Relaxed structures: amorphous Si67Al33 oxynitride with 42% N

A learned potential made each cell by melting and quenching, and DFT then relaxed it at 0 K.

A cell of the glass, with its volume free (Al13N25O34Si26), relaxed in r2SCAN+rVV10:
98
Lattice="10.446 0 0 0 10.446 0 0 0 10.446" pbc="T T T"
O 4.89 2.637 0.311
Si 0.801 4.222 0.3
N 4.216 5.083 0.337
O 1.485 9.929 0.4
Si 2.96 6.339 0.511
Si 5.847 5.6 0.629
Si 4.839 1.146 0.905
N 2.194 3.367 0.98
O 7.355 4.908 1.057
Al 8.997 6.156 1.06
Si 8.404 3.533 1.164
N 9.83 4.483 1.204
O 6.089 0.729 1.724
Al 4.375 7.896 1.671
O 9.841 9.672 1.842
Si 0.859 10.281 1.828
O 3.514 1.21 1.919
N 5.746 6.665 2.01
O 0.809 1.428 2.069
N 2.887 6.843 2.137
Si 2.218 2.234 2.256
O 8.708 7.347 2.291
N 7.953 2.701 2.559
Si 8.907 8.837 2.906
O 1.939 9.715 2.9
Al 7.049 1.156 3.048
O 4.617 9.013 3.191
N 7.669 9.887 3.427
Si 5.972 6.201 3.65
O 9.286 4.656 3.843
Al 2.729 6.43 3.83
Si 7.936 3.734 3.889
O 6.597 4.717 3.925
Si 3.161 9.433 3.879
N 2.408 2.55 3.952
Al 6.29 9.081 4.249
O 5.689 1.802 4.253
N 9.97 8.711 4.288
O 4.415 6.067 4.546
Al 3.942 1.705 4.606
O 2.603 8.078 4.623
N 6.717 7.338 4.697
O 3.395 0.084 5.007
N 10.302 1.374 5.012
N 1.083 6.292 4.984
Si 10.099 5.212 5.116
Si 0.914 8.049 5.083
Si 1.186 2.467 5.208
N 7.827 2.851 5.348
Si 10.059 10.097 5.34
N 0.574 3.943 5.822
O 6.1 9.838 5.828
Al 6.118 2.627 5.922
O 8.927 6.032 5.913
Si 8.971 1.856 6.053
Si 7.606 6.957 6.13
O 4.363 2.287 6.243
N 0.927 9.352 6.161
N 8.719 0.083 6.37
Al 4.591 6.123 6.382
O 1.925 1.843 6.603
O 3.419 4.7 6.64
Al 1.675 5.227 6.628
O 6.379 5.967 6.862
Si 7.286 9.678 6.895
Al 2.069 10.443 7.049
N 7.903 8.141 7.303
Si 4.116 3.373 7.481
O 3.663 7.08 7.462
N 5.787 3.638 7.599
N 9.092 2.173 7.688
O 0.709 6.004 7.763
O 3.146 9.605 8.077
Al 9.437 0.483 8.177
Si 6.698 4.932 8.201
O 7.043 0.106 8.306
O 8.265 4.617 8.311
Al 1.442 2.311 8.411
O 5.42 8.642 8.399
N 0.885 0.542 8.458
Si 3.852 8.251 8.62
N 3.124 3.06 8.793
Si 9.125 3.333 8.871
O 1.193 8.129 9.015
Si 0.509 6.647 9.225
Al 8.394 8.138 9.197
N 0.315 3.456 9.287
O 9.521 9.579 9.319
Si 0.778 9.618 9.443
Si 6.11 9.685 9.413
O 6.276 5.854 9.475
N 9.4 6.81 9.859
O 4.905 0.082 10.113
O 8.281 2.746 10.188
N 1.508 5.749 10.31
N 3.746 7.755 10.3
O 7.143 8.81 10.268
Si 3.597 3.561 10.392

A cell of the glass, with its volume free (Al13N25O34Si26), relaxed in r2SCAN+rVV10:
98
Lattice="10.6323 0 0 0 10.6323 0 0 0 10.6323" pbc="T T T"
Si 3.954 10.018 0.454
O 0.299 3.835 0.721
N 2.269 9.713 0.703
O 3.212 2.986 1.004
Si 7.312 3.607 1.074
N 8.602 10.203 1.054
Al 9.946 2.526 1.195
O 5.697 3.365 1.183
Al 2.86 6.2 1.161
O 8.998 7.412 1.259
Si 9.617 8.91 1.342
N 6.313 7.727 1.471
N 8.132 2.266 1.719
O 4.384 9.514 1.95
Si 4.319 3.607 2.005
N 7.568 5.035 2.037
Si 7.673 6.745 1.995
Si 7.92 0.67 2.132
N 3.712 5.169 2.308
O 6.46 0.021 2.378
O 2.014 7.223 2.373
Al 1.974 9.074 2.429
Si 5.843 9.096 2.54
N 0.047 1.825 2.728
N 10.556 9.23 2.757
O 9.843 4.314 3.373
Si 10.477 0.297 3.455
Si 8.382 4.954 3.554
O 8.668 0.29 3.681
N 8.259 6.741 3.691
Si 0.28 3.144 3.807
N 4.225 3.29 3.769
Si 3.125 4.659 3.842
O 1.655 3.973 3.872
N 2.874 8.944 4.029
N 6.223 8.856 4.143
Si 2.239 7.405 4.224
Al 9.813 7.884 4.167
O 1.165 0.278 4.336
N 6.17 1.559 4.561
Al 6.928 10.501 4.648
N 3.146 6.048 4.911
N 0.694 7.266 4.888
Si 4.613 2.147 4.957
N 7.687 4.261 4.962
Al 7.142 7.608 5.075
Al 2.597 10.354 5.182
Si 7.086 2.719 5.414
O 10.575 2.685 5.351
O 8.677 8.508 5.434
N 3.437 1.355 5.878
O 5.665 3.163 6.346
O 9.449 5.975 6.322
N 10.211 0.067 6.365
Si 9.845 1.707 6.408
N 8.164 1.865 6.388
Si 8.024 5.284 6.358
O 7.072 10.21 6.433
O 2.972 4.097 6.62
Si 3.031 5.695 6.587
N 6.748 6.446 6.56
Al 0.247 6.895 6.611
O 2.164 9.501 6.643
Al 8.889 9.452 6.917
Si 0.736 9.816 7.229
Al 2.909 2.52 7.299
O 1.71 6.268 7.476
O 10.421 8.431 7.469
Si 7.452 0.759 7.568
O 8.104 4.242 7.599
N 4.056 6.448 7.801
O 10.233 2.22 7.928
Si 5.695 3.124 8.023
Si 5.77 6.2 7.971
O 6.537 1.799 8.424
O 4.225 2.682 8.536
O 5.824 4.641 8.509
N 8.384 10.359 8.494
N 0.995 10.552 8.79
O 10.337 4.864 8.876
Si 8.88 4.263 9.001
Si 2.824 6.728 9.001
Si 0.564 1.552 9.057
N 1.848 2.645 9.086
O 2.044 8.127 9.205
O 6.305 7.026 9.305
Al 1.012 4.257 9.883
Si 1.363 9.367 9.983
Al 9.21 10.536 10.029
Al 3.403 2.273 10.101
O 2.123 5.637 10.11
O 4.967 9.139 10.133
N 8.003 3.824 10.226
O 10.209 1.387 10.38
O 4.162 0.808 10.46
O 10.435 9.044 10.501
O 4.001 6.891 10.553
Si 5.49 7.672 10.553

A cell of the glass, with its volume free (Al13N25O34Si26), relaxed in r2SCAN+rVV10:
98
Lattice="10.4917 0 0 0 10.4917 0 0 0 10.4917" pbc="T T T"
O 5.042 6.823 0.146
Si 9.538 4.9 0.197
O 5.134 4.338 0.519
O 3.04 0.57 0.598
N 1.461 7.617 0.642
Si 10.2 7.767 0.594
Si 4.598 8.284 0.563
O 5.372 1.521 1.041
Al 6.741 3.739 1.034
Al 1.496 2.932 1.168
N 0.777 4.738 1.173
N 8.208 4.941 1.209
O 5.793 9.187 1.256
Si 9.36 1.356 1.612
Si 3.936 1.237 1.789
O 7.934 2.039 2.045
O 0.113 2.294 1.993
Si 2.149 7.938 2.135
N 3.796 8.189 2.101
N 9.463 7.73 2.164
N 2.921 2.496 2.336
Al 8.383 6.162 2.622
O 1.254 9.086 2.835
Si 5.045 9.199 2.773
N 9.569 0.17 2.943
O 6.27 3.677 2.903
Si 0.786 5.212 2.855
O 4.333 0.188 2.986
O 1.874 6.472 3.023
Si 10.122 8.997 3.134
Al 7.409 2.42 3.642
N 6.752 6.203 3.591
N 9.772 5.446 3.74
Si 5.666 4.947 3.827
O 4.102 5.335 3.842
Si 2.312 2.598 3.912
N 1.288 4.002 4.053
N 6.103 8.882 4.065
Si 10.182 1.145 4.232
O 9.253 2.642 4.318
O 1.269 1.418 4.385
Al 2.798 6.236 4.641
Si 10.122 4.071 4.738
O 10.071 8.762 4.721
N 6.286 1.475 4.751
Si 6.685 7.425 4.783
O 3.462 7.867 4.919
O 3.572 2.445 4.991
Si 5.156 2.602 5.121
Al 6.261 10.216 5.334
N 5.788 4.114 5.405
O 8.215 7.335 5.396
O 1.249 6.546 5.513
Al 9.866 6.48 5.646
O 9.75 0.626 5.731
Al 8.994 8.936 6.145
N 5.635 7.071 6.246
N 9.767 4.624 6.291
Si 4.208 8.28 6.296
O 4.85 9.79 6.465
O 3.311 5.323 6.587
Al 5.088 5.262 6.609
N 7.466 9.751 6.578
Al 1.412 7.797 6.711
N 10.16 7.785 7.129
Si 9.765 1.24 7.244
O 2.972 8.112 7.371
N 0.538 2.38 7.515
O 8.479 2.096 7.761
Si 10.317 3.983 7.778
O 3.091 3.128 7.931
Si 2.72 4.702 7.966
Si 6.313 6.951 7.974
Al 6.322 9.837 7.991
O 1.133 4.984 8.184
O 7.862 6.732 8.167
O 9.782 10.411 8.151
N 5.481 5.486 8.367
O 2.37 0.541 8.531
Si 1.905 2.105 8.518
O 5.756 8.306 8.583
Al 9.326 7.441 8.709
O 4.887 0.722 9.093
N 9.475 3.886 9.305
N 7.22 0.044 9.442
Si 8.502 2.475 9.394
O 3.093 5.395 9.491
Si 3.469 0.04 9.621
Si 8.897 10.281 9.584
Si 4.812 5.421 9.911
O 3.702 8.969 9.88
O 1.705 2.68 9.988
N 6.968 2.719 9.98
N 10.102 6.354 10.011
N 9.388 8.766 10.024
Si 6.176 1.23 10.094
Al 1.461 5.963 10.334
N 9.363 1.221 10.406

A cell of the glass, with its volume free (Al13N25O34Si26), relaxed in r2SCAN+rVV10:
98
Lattice="10.5593 0 0 0 10.5593 0 0 0 10.5593" pbc="T T T"
Si 3.474 8.836 0.002
O 1.314 5.25 0.08
O 5.128 6.018 0.11
Si 6.291 9.726 0.145
Al 8.875 0.26 0.326
N 9.773 3.215 0.266
Si 0.413 1.952 0.358
O 7.885 9.227 0.395
Al 6.014 4.354 0.504
O 9.634 7.016 0.528
O 7.649 4.828 0.882
O 7.759 1.367 1.08
Si 0.353 6.026 1.141
Si 8.877 4.017 1.519
Al 9.065 8.433 1.569
O 9.896 9.987 1.576
N 5.697 10.365 1.609
N 5.569 2.951 1.73
N 3.512 8.466 1.701
Si 6.368 1.418 1.948
O 1.188 7.127 1.899
O 0.702 1.7 1.993
N 10.196 4.975 2.187
Si 4.714 9.339 2.636
Si 2.174 8.104 2.662
O 4.631 5.286 2.759
Al 0.356 0.161 2.917
N 8.514 3.509 3.112
Si 4.782 3.692 3.082
O 1.359 9.348 3.184
O 3.267 3.155 3.32
O 8.68 8.416 3.287
O 3.777 10.496 3.341
Al 1.659 2.6 3.399
N 6.847 1.249 3.614
N 5.392 8.129 3.637
Si 9.815 4.451 3.775
Al 4.42 6.57 3.91
Al 8.073 10.191 3.894
O 9.59 0.46 4.027
O 2.607 7.31 4.106
Si 7.45 2.775 4.179
N 1.485 1.128 4.418
O 0.339 3.356 4.366
N 5.891 3.547 4.5
Si 2.809 0.167 4.634
O 9.493 5.635 4.749
Al 9.09 7.318 4.795
Si 6.282 8.326 5.162
N 6.988 9.817 5.232
Al 10.351 1.53 5.283
O 0.144 7.914 5.326
Al 6.012 0.774 5.352
O 8.452 2.395 5.449
O 7.457 7.243 5.431
O 4.223 0.542 5.625
N 4.602 5.822 5.6
Si 1.723 7.965 5.552
N 2.486 9.482 5.751
Si 5.503 4.419 5.939
N 4.949 8.33 6.311
Si 3.981 9.687 6.568
O 6.911 4.647 6.78
Si 4.127 6.922 6.804
O 4.556 3.551 6.94
N 9.991 0.834 6.954
N 2.375 7.212 6.998
N 6.44 1.28 7.052
Al 8.271 1.536 7.068
O 4.369 10.168 8.046
Si 0.401 0.333 8.241
O 1.905 1.012 8.197
Si 7.333 4.096 8.247
O 0.817 9.294 8.249
Si 5.503 0.813 8.343
N 8.373 2.77 8.346
O 4.744 6.612 8.345
Si 1.405 7.792 8.42
Si 4.521 3.503 8.565
O 0.498 3.82 8.575
O 0.025 6.944 8.595
O 8.68 5.029 8.939
N 4.35 1.887 9.069
N 3.208 4.465 9.087
Si 9.56 3.571 9.152
N 5.995 4.033 9.241
O 7.353 7.185 9.23
Al 9.042 6.713 9.337
O 6.525 0.243 9.514
Si 2.851 1.231 9.508
Si 1.735 3.96 9.645
Si 5.808 7.112 9.568
Al 3.514 6.089 9.733
N 2.553 7.669 9.724
N 10.3 0.769 9.842
N 5.193 8.57 10.171
N 1.955 2.445 10.403
O 2.999 10.397 10.383
